Relaxed structures: amorphous Co80B10Y10

A learned potential made each cell by melting and quenching, and DFT then relaxed it at 0 K.

A cell of the glass, with its volume free (10 B, 80 Co and 10 Y atoms), relaxed in r2SCAN:
100
Lattice="10.6409 0 0 0 10.6409 0 0 0 10.6409" pbc="T T T"
Co 5.978 2.801 0.024
B 2.152 3.786 0.33
Co 8.202 4.253 0.279
Co 0.132 4.4 0.559
Co 9.4 6.454 0.631
Co 1.113 10.476 0.656
Co 8.708 10.161 0.9
Co 3.956 4.54 1.033
Co 7.012 6.33 1.035
Co 6.613 0.883 1.335
Co 3.637 0.341 1.419
Co 10.402 8.458 1.365
B 7.43 2.801 1.471
Y 5.523 8.825 1.466
Co 2.316 8.763 1.571
Y 9.959 1.909 1.711
B 5.081 6.072 1.774
Co 2.313 2.251 1.985
Co 6.218 4.314 2.075
Co 4.821 2.36 2.162
Co 0.646 6.581 2.201
Co 1.631 4.413 2.277
Co 3.289 6.857 2.449
Co 8.218 7.977 2.615
Y 8.928 4.933 2.988
Co 10.041 9.982 2.978
Co 7.636 10.305 3.014
Co 1.618 0.146 3.113
Co 5.439 0.42 3.39
Co 7.319 2.261 3.364
Co 6.33 6.543 3.358
Co 3.613 9.575 3.459
Co 1.613 8.259 3.725
Y 3.986 4.691 3.917
Co 10.12 7.591 4.043
Co 3.34 1.444 4.087
Co 1.109 5.575 4.166
Co 9.014 1.03 4.389
Co 6.219 8.737 4.483
Co 4.022 7.642 4.614
Y 0.593 2.494 4.664
Co 5.457 2.503 4.689
Co 6.757 4.456 4.762
Co 8.633 9.259 4.859
Co 8.104 6.858 5.052
Co 0.264 9.986 5.117
Co 6.872 0.48 5.31
Co 8.493 3.08 5.459
Co 4.567 10.381 5.52
Co 10.023 5.561 5.645
Co 5.881 6.538 5.687
Co 2.477 9.221 5.708
Co 1.821 6.908 5.803
Co 2.033 0.792 6.379
Co 10.257 8.046 6.401
Co 4.295 1.807 6.504
Y 2.384 3.983 6.604
Co 3.804 6.277 6.698
Co 6.716 2.479 6.795
Co 5.337 4.417 6.799
Co 7.629 5.231 6.947
Co 4.608 8.442 6.868
B 0.861 9.683 7.049
Y 9.114 0.755 7.228
Co 9.827 3.861 7.239
Y 7.374 8.441 7.304
B 9.194 6.459 7.518
Co 5.88 0.282 7.568
Co 0.535 6.141 7.639
Co 0.686 2.127 7.875
Co 2.149 8.214 7.882
Co 3.609 10.316 7.875
B 2.422 6.132 8.095
Co 5.577 6.393 8.224
Co 2.937 1.912 8.477
Co 5.044 2.867 8.53
Co 7.572 3.581 8.684
B 3.725 7.187 8.734
Co 1.387 10.625 8.744
B 6.669 1.613 8.868
Co 1.337 4.183 9.035
Co 3.73 4.796 9.08
Co 5.263 8.823 9.135
Co 9.846 5.232 9.22
Co 7.89 6.22 9.206
Y 10.24 8.443 9.208
Co 9.823 2.943 9.481
Co 7.217 10.333 9.625
Co 10.013 0.626 9.849
Co 4.921 0.546 9.873
B 6.361 7.265 9.886
Co 5.994 4.952 10.004
Co 3.103 9.186 10.01
B 2.826 0.593 10.144
Co 8.052 1.755 10.314
Co 1.311 2.058 10.25
Y 1.883 6.478 10.548
Co 3.672 2.469 10.639
Co 4.581 6.79 10.563
Co 7.905 8.306 10.579

A cell of the glass, with its volume free (10 B, 80 Co and 10 Y atoms), relaxed in r2SCAN:
100
Lattice="10.6611 0 0 0 10.6611 0 0 0 10.6611" pbc="T T T"
Co 9.016 1.543 0.021
Co 5.671 3.672 0.005
B 1.426 5.1 0.075
Co 7.846 6.632 0.067
Co 6.578 1.517 0.253
Co 3.648 6.116 0.4
Co 1.426 7.143 0.399
Co 9.696 8.091 0.476
Co 7.903 10.211 0.571
Co 0.613 3.304 0.76
Co 4.132 1.527 0.944
Y 8.157 4.035 1.232
Co 6.619 8.41 1.392
Co 1.765 0.977 1.478
Co 5.842 5.867 1.472
Y 3.657 8.835 1.537
Co 10.196 10.397 1.571
Co 10.42 5.959 1.719
B 0.845 8.645 1.679
Co 4.187 4.111 1.82
Co 2.077 5.023 1.887
Co 5.827 10.656 1.98
Co 7.968 1.22 2.295
Co 10.016 2.064 2.285
Co 5.788 2.514 2.282
Co 8.292 6.943 2.36
Co 7.954 9.603 2.866
Co 3.28 2.088 2.999
Co 1.561 7.205 2.955
Co 10.085 8.314 2.989
Co 3.825 6.263 3.106
B 0.714 0.949 3.232
Co 1.527 9.775 3.242
Co 1.216 3.061 3.25
Co 6.05 7.249 3.3
Co 9.839 4.295 3.379
B 1.238 5.211 3.645
Co 3.895 0.017 3.735
Co 5.572 4.69 3.679
Co 7.346 3.105 3.871
Co 6.468 0.899 4.005
Co 7.747 5.394 3.971
Co 9.889 10.474 4.037
Co 3.132 4.235 4.112
Co 5.69 9.274 4.238
Co 10.338 6.306 4.322
Co 3.217 8.339 4.284
Co 4.85 2.593 4.663
Y 8.275 8.058 5.022
Y 9.403 2.179 5.169
Co 2.186 6.267 5.177
Co 0.794 4.247 5.372
Y 2.047 1.175 5.621
Co 7.655 10.583 5.741
Y 0.782 8.584 5.771
Co 5.165 0.445 5.857
B 6.762 1.879 5.865
Co 6.399 3.949 5.874
Y 5.236 6.627 5.91
B 9.674 10.44 6.007
Co 3.83 9.265 6.214
B 5.987 9.32 6.291
Y 8.855 5.225 6.724
Y 3.147 4.177 7.051
Co 5.11 2.28 7.167
Co 0.312 3.054 7.242
Co 0.793 5.924 7.183
Co 2.841 7.366 7.251
Co 7.352 8.415 7.353
Co 7.715 2.886 7.51
Co 9.388 9.335 7.598
Co 10.497 0.811 7.66
Co 4.007 0.055 8.001
Co 5.181 8.599 8.213
Y 7.107 0.447 8.347
Co 5.792 4.248 8.328
Co 1.616 10.027 8.254
Co 2.345 1.859 8.41
Co 6.694 6.629 8.49
Co 4.379 6.136 8.739
Co 9.116 7.226 8.704
Co 0.65 7.884 8.819
Co 2.1 6.025 9.096
Co 9.545 3.132 9.167
Co 1.125 3.772 9.177
Co 4.604 1.964 9.345
Co 7.903 4.772 9.307
Co 3.132 8.376 9.416
B 7.405 2.817 9.548
Co 7.496 8.652 9.669
Co 9.755 10.05 9.7
Co 10.269 5.621 9.911
Co 0.583 1.21 10.006
Co 2.976 0.181 10.091
B 6.068 5.56 10.104
Co 3.282 3.917 10.224
Co 5.42 7.546 10.319
Co 5.317 10.048 10.275
B 2.303 2.196 10.47
Co 1.169 9.524 10.607

A cell of the glass, with its volume free (10 B, 80 Co and 10 Y atoms), relaxed in r2SCAN:
100
Lattice="10.6764 0 0 0 10.6764 0 0 0 10.6764" pbc="T T T"
Co 5.725 6.732 0.066
Co 9.946 4.929 0.255
Co 0.489 3.185 0.586
Co 9.846 8.201 0.569
Co 7.385 8.475 0.561
Co 3.409 6.91 0.69
Co 8.557 2.336 0.817
Co 4.231 2.57 0.807
Co 0.93 6.653 0.869
Co 4.585 9.165 0.994
Co 2.054 1.594 1.3
Co 2.469 4.431 1.303
Co 7.689 4.515 1.325
Co 8.862 10.186 1.296
B 7.254 6.586 1.553
Co 6.392 2.146 1.751
Co 4.427 0.604 2.017
Co 9.2 6.093 2.044
Co 10.449 1.232 2.072
Y 5.101 4.929 2.187
Co 6.658 10.211 2.208
Y 2.005 9.452 2.258
B 2.21 6.536 2.436
Co 5.883 7.874 2.364
B 0.896 2.901 2.577
Co 9.561 3.474 2.62
Co 0.662 5.062 2.683
Co 8.217 1.228 2.805
Co 0.04 7.542 2.862
Co 8.313 8.151 2.895
B 4.837 2.367 2.983
Co 2.936 2.836 3.109
Co 10.078 9.869 3.27
Co 3.801 7.524 3.373
Co 7.362 3.404 3.544
Co 7.154 6.114 3.587
Co 4.804 9.672 3.641
Co 1.384 1.063 3.735
Co 2.945 5.12 3.747
Co 6.119 1.344 4.15
Co 3.772 1.096 4.453
Co 1.069 3.563 4.481
Co 4.879 3.425 4.668
B 6.415 4.718 4.777
Y 9.388 5.183 4.846
Co 6.074 7.951 4.765
Co 4.793 6.003 4.889
B 8.007 7.436 4.883
Y 7.76 10.09 4.952
Y 1.564 6.947 5.067
Co 9.808 8.234 5.056
Co 2.776 9.728 5.105
Y 9.707 1.887 5.156
Co 0.555 10.157 5.239
B 4.117 8.111 5.36
Co 2.875 3.882 5.78
Co 5.005 10.142 5.866
Co 1.949 1.541 5.983
Co 7.184 3.233 5.963
Co 7.077 6.04 6.173
Co 4.338 2.162 6.688
Co 3.474 6.041 6.748
Co 5.259 4.537 6.753
Co 7.92 8.175 6.799
B 9.661 9.236 6.833
Co 6.429 1.172 6.89
B 2.008 10.293 7.018
Co 9.913 6.818 7.093
Co 5.406 7.538 7.085
Co 0.846 8.605 7.084
Co 3.253 8.513 7.176
Co 0.051 0.276 7.403
Co 8.362 4.685 7.625
Co 6.254 9.697 7.712
Co 8.388 10.573 7.721
Co 8.49 2.191 7.751
Y 0.408 3.778 7.844
Co 1.598 6.454 7.931
Co 4.07 10.668 8.049
Co 3.271 4.103 8.087
Co 6.377 3.209 8.227
B 8.196 6.652 8.158
Co 2.204 1.352 8.26
Co 6.296 5.582 8.73
Co 3.975 6.632 8.936
Co 6.874 7.943 9.017
Co 9.24 8.667 8.953
Co 4.48 2.197 9.086
Co 10.317 6.518 9.33
Co 4.722 8.804 9.429
Y 1.847 8.733 9.608
Co 8.478 3.616 9.655
Co 1.902 5.361 9.887
Y 10.441 0.817 9.988
Co 2.382 2.888 9.977
Y 6.642 0.459 10.074
Co 4.268 4.652 10.137
Co 8.115 6.285 10.256
Co 3.411 0.42 10.45
Co 6.24 3.463 10.487

A cell of the glass, with its volume free (10 B, 80 Co and 10 Y atoms), relaxed in r2SCAN:
100
Lattice="10.6413 0 0 0 10.6413 0 0 0 10.6413" pbc="T T T"
Co 8.69 8.548 0.199
Co 0.43 9.612 0.192
Co 6.271 3.235 0.282
Y 2.356 5.355 0.339
Co 8.719 1.79 0.515
Co 4.62 9.978 0.683
Co 7.234 10.547 0.717
Co 8.255 4.277 0.82
Co 2.581 8.469 0.764
B 9.381 10.5 0.89
Co 1.352 2.722 0.997
Co 0.255 7.446 1.099
Co 6.346 8.323 1.094
Co 5.217 1.46 1.262
Co 8.401 6.632 1.61
Co 10.431 5.205 1.72
Co 3.818 3.436 1.937
Co 0.267 0.87 1.965
Co 2.926 1.164 2.142
Y 5.681 5.573 2.068
Co 4.29 8.181 2.232
Co 9.789 2.93 2.343
Co 7.205 2.396 2.384
Co 1.777 9.72 2.433
Co 10.142 9.193 2.453
Co 7.882 8.644 2.707
Co 6.031 10.288 2.719
Co 8.493 0.437 2.818
Co 1.689 3.98 2.879
Co 8.239 4.723 3.103
Y 2.027 6.827 3.288
B 5.967 8.197 3.332
Co 4.971 2.021 3.429
Co 9.651 7.047 3.573
B 1.64 0.684 3.778
Co 10.329 4.692 3.992
Co 4.028 4.462 4.139
Co 2.787 2.321 4.223
B 9.132 9.243 4.246
Co 10.344 0.301 4.273
Co 6.462 3.585 4.333
Co 7.272 6.713 4.313
Co 4.729 6.897 4.31
Co 0.513 2.456 4.379
Y 3.845 9.902 4.416
Co 8.684 2.422 4.458
Co 6.668 1.035 4.586
Co 0.713 8.815 4.764
Co 6.943 9.1 4.872
Co 1.805 4.519 5.183
Co 0.305 6.41 5.448
Co 8.132 4.636 5.559
Co 8.408 0.033 5.732
Co 5.735 5.278 5.723
Co 9.108 8.037 5.811
Co 1.744 0.591 5.95
Co 2.506 7.292 6.017
Y 4.54 2.373 6.218
Co 10.2 4.038 6.203
Co 10.049 1.65 6.309
Co 3.545 5.277 6.381
B 1.973 9.247 6.462
Co 10.462 10.039 6.544
Co 6.062 10.521 6.637
Co 7.718 2.276 6.744
B 9.474 6.147 6.712
Co 7.504 6.475 6.742
Co 1.596 2.82 6.776
Y 5.081 7.806 6.976
Co 3.769 10.19 7.202
Co 0.414 8.015 7.301
Co 7.438 8.82 7.451
Co 6.568 4.186 7.703
B 2.481 8.209 7.847
B 0.709 1.183 7.918
B 4.89 5.189 7.926
Y 1.045 5.415 7.999
Co 8.872 4.832 8.145
Co 9.981 2.733 8.275
Co 3.379 3.786 8.337
Co 9.104 7.389 8.315
Co 2.808 1.229 8.379
Co 1.345 9.976 8.459
Co 3.549 6.496 8.668
Y 8.916 10.569 8.774
Y 5.642 1.216 9.076
Co 1.491 2.849 9.259
Co 7.915 3.035 9.285
Co 3.6 9.229 9.307
Co 6.232 9.124 9.462
Y 6.925 6.311 9.627
Co 1.542 7.729 9.552
B 10.322 8.174 9.642
Co 4.799 4.6 9.933
Co 0.169 1.187 10.138
Co 9.823 6.099 10.174
Co 10.215 3.776 10.368
Co 3.547 2.504 10.451
Co 4.51 7.443 10.506
Co 2.44 0.335 10.633
